AgAuCuVTe4 (P222)

AgAuCuVTe4 was modelled from Ag2CuVTe4 (Cmm2; itself a constructed crystal) by replacing 50% of the Ag by Au in an ordered pattern.

We optimised the atoms and lattice with plane-wave HSE06 in our DFT code, keeping the symmetry. For comparison we relaxed it with r2SCAN (our DFT code), r2SCAN+SOC (our DFT code) and the machine-learned potential PET-MAD-S 1.6.

Computing times, on virtual CPUs of a shared AMD EPYC server
Method | k-points | One run
HSE06 (our DFT code) | 4×4×4 | 2.5 min on 2 CPUs
r2SCAN (our DFT code) | 4×4×4 | 72 s on 1 CPU
OFR2 (VASP) | 4×4×4 | not given
r2SCAN+SOC (our DFT code) | 4×4×4 | 2.7 min on 8 CPUs
HISS (our DFT code) | 3×3×3 | 77 s on 2 CPUs
PET-MAD-S 1.6 | n/a | under 1 s on 1 CPU
One run is the wall time to compute the 8-atom cell from scratch, at fixed geometry with those k-points, plus any analysis of its bands, orbitals and charges, which differs between methods. Semilocal runs correct the energies, forces and stresses of HISS (our DFT code) for a coarse k-mesh, and a single run's time leaves them out.

A review of the runs doubts the band gap from HISS (our DFT code), as the k-points may have missed a band edge, or a crossing of bands.

Property | Method and value
Band gap (eV) | HSE06 gives 1.09, r2SCAN gives 0.53, r2SCAN+SOC gives 0.48
Formation energy (eV/atom) | HSE06 gives −0.290, r2SCAN gives −0.243, r2SCAN+SOC gives −0.239, PET-MAD-S 1.6 gives −0.240
Volume per atom (Å³) | HSE06 gives 30.53, r2SCAN gives 29.50, r2SCAN+SOC gives 29.36, PET-MAD-S 1.6 gives 29.56
Bulk modulus (GPa) | PET-MAD-S 1.6 gives 26
Harmonic-mean hole mass (m_e) | r2SCAN gives 0.43
Shear modulus (GPa) | PET-MAD-S 1.6 gives 11
Debye temperature from elasticity (K) | PET-MAD-S 1.6 gives 138

In HSE06 the gap is indirect. LDA in the program GPAW disagrees on the volume per atom, giving 26.63 Å³.

At 0 K, HSE06 finds no imaginary vibration at the zone centre.

data_AgAuCuVTe4
_symmetry_space_group_name_H-M 'P222'
_symmetry_Int_Tables_number 16
_cell_length_a 6.083
_cell_length_b 6.186
_cell_length_c 6.49
_cell_angle_alpha 90
_cell_angle_beta 90
_cell_angle_gamma 90
loop_
_atom_site_label
_atom_site_fract_x
_atom_site_fract_y
_atom_site_fract_z
V1 0 0 0
Cu1 0.5 0 0
Au1 0 0.5 0
Ag1 0 0 0.5
Te1 0.7473 0.2327 0.2275